Relaxed point defects in InPHgSe (Pmn21)

Each is one defect in a periodic cell, named by the atoms that it adds and removes. Nearby atoms may have rearranged, and its site needn't be the most stable one. Unless it was free, the lattice is the bulk crystal's, which may come from another functional.

In in place of one P atom (Hg12In13P11Se12, charge -2), loosely relaxed in r2SCAN:
48
Lattice="0 8.578 -6.0466 0 8.578 6.0466 12.6583 0 0" pbc="T T T"
P 6.334 9.545 -4.757
P 2.13 9.622 -4.653
P 10.546 9.61 -4.667
In 6.326 7.563 -3.156
Hg 6.352 11.48 -3.239
In 2.121 7.577 -3.13
In 10.538 7.575 -3.131
Hg 2.147 11.493 -3.057
Hg 10.561 11.478 -3.067
P 12.657 7.614 -1.709
P 4.243 7.668 -1.714
P 8.412 7.672 -1.718
Se 4.236 3.227 -1.517
Se 8.419 3.215 -1.513
Se 0.002 3.294 -1.506
Se 0.014 11.867 -1.452
Se 4.313 11.931 -1.499
Se 8.385 11.922 -1.501
Hg 8.391 5.704 -0.251
Hg 4.226 5.7 -0.241
Hg 12.652 5.683 -0.169
In 4.253 9.69 -0.156
In 8.413 9.686 -0.15
In 0.018 1.042 -0.069
In 4.194 1.021 -0.104
In 8.474 1.008 -0.103
In -0.001 9.616 -0.141
Hg 4.145 14.371 -0.101
Hg 8.468 14.356 -0.092
Hg 12.591 14.272 0.19
P 2.159 9.536 1.237
P 10.505 9.512 1.246
P 6.331 9.543 1.3
Se 2.181 5.233 1.39
Se 10.457 5.207 1.362
Se 6.322 5.348 1.474
Se 6.306 13.911 1.528
Se 2.238 13.844 1.698
Se 10.364 13.822 1.738
In 10.484 7.432 2.793
In 2.18 7.482 2.793
In 6.333 7.551 2.928
Hg 2.079 11.335 2.915
Hg 10.578 11.297 2.934
Hg 6.329 11.44 2.865
In 0.002 7.489 4.336
P 4.243 7.629 4.314
P 8.42 7.617 4.318

In in place of one P atom (Hg12In13P11Se12, charge -1, atomic moments summing to 0.6 μB), loosely relaxed in r2SCAN:
48
Lattice="0 8.578 -6.0466 0 8.578 6.0466 12.6583 0 0" pbc="T T T"
P 6.297 9.539 -4.763
P 2.091 9.567 -4.689
P 10.455 9.642 -4.607
In 6.328 7.56 -3.162
Hg 6.319 11.466 -3.237
In 2.122 7.565 -3.114
In 10.522 7.573 -3.119
Hg 2.14 11.436 -3.088
Hg 10.555 11.539 -3.042
P 8.404 7.647 -1.706
P 12.649 7.613 -1.711
P 4.247 7.676 -1.714
Se 4.243 3.217 -1.516
Se 12.645 3.226 -1.488
Se 8.43 3.258 -1.513
Se 0.033 11.91 -1.463
Se 4.266 11.894 -1.497
Se 8.35 11.924 -1.515
Hg 4.274 5.706 -0.26
Hg 8.402 5.707 -0.195
Hg 12.635 5.672 -0.18
In 0.008 9.636 -0.157
In 8.379 9.681 -0.173
In 4.169 1.001 -0.123
In 8.428 1.046 -0.109
In 4.24 9.668 -0.123
Hg 4.183 14.343 -0.125
Hg 8.465 14.356 -0.13
In 12.549 1.027 0.021
Hg 0.171 14.248 0.256
P 10.497 9.623 1.2
Se 2.19 5.154 1.321
P 2.129 9.479 1.265
P 6.328 9.555 1.315
Se 10.49 5.298 1.439
Se 6.318 5.341 1.494
Se 6.346 13.912 1.508
Se 10.469 13.884 1.622
Se 2.343 13.8 1.765
In 2.168 7.346 2.734
In 10.477 7.608 2.744
In 6.331 7.556 2.924
Hg 10.566 11.39 2.912
Hg 6.341 11.466 2.863
Hg 2.094 11.259 2.96
P 4.211 7.604 4.297
P 8.435 7.651 4.315
In 0.002 7.462 4.359

In in place of one Hg atom (Hg11In13P12Se12, charge +1), relaxed in r2SCAN:
48
Lattice="0 8.578 -6.0466 0 8.578 6.0466 12.6583 0 0" pbc="T T T"
P 2.115 9.566 -4.726
P 6.332 9.56 -4.73
P 10.548 9.565 -4.725
Hg 2.213 11.49 -3.195
Hg 6.335 11.451 -3.156
Hg 10.455 11.495 -3.198
In 2.105 7.576 -3.134
In 6.329 7.557 -3.145
In 10.553 7.575 -3.133
P 0 7.628 -1.703
P 4.217 7.607 -1.714
P 8.439 7.606 -1.713
Se 0.006 3.258 -1.498
Se 4.225 3.281 -1.512
Se 8.445 3.28 -1.515
Se 0.003 11.848 -1.528
Se 4.233 11.843 -1.477
Se 8.434 11.842 -1.477
Hg 4.291 14.291 -0.177
Hg 8.358 14.29 -0.178
In 0.001 1.038 -0.09
In 4.227 1.055 -0.115
In 8.437 1.055 -0.116
Hg 4.231 5.713 -0.136
Hg 8.411 5.709 -0.139
Hg 12.653 5.714 -0.144
In -0.001 9.61 -0.084
In 4.213 9.595 -0.107
In 8.444 9.594 -0.107
In -0.001 14.071 -0.094
P 2.104 9.531 1.336
P 6.329 9.54 1.309
P 10.553 9.531 1.336
Se 2.105 5.322 1.507
Se 6.325 5.309 1.526
Se 10.545 5.324 1.506
Se 2.091 13.908 1.481
Se 6.327 13.883 1.535
Se 10.564 13.908 1.481
In 2.102 7.523 2.931
In 6.329 7.547 2.901
In 10.556 7.523 2.932
Hg 2.119 11.407 2.924
Hg 6.338 11.42 2.893
Hg 10.561 11.409 2.921
P 4.219 7.634 4.34
P 8.437 7.633 4.341
P -0.001 7.534 4.423
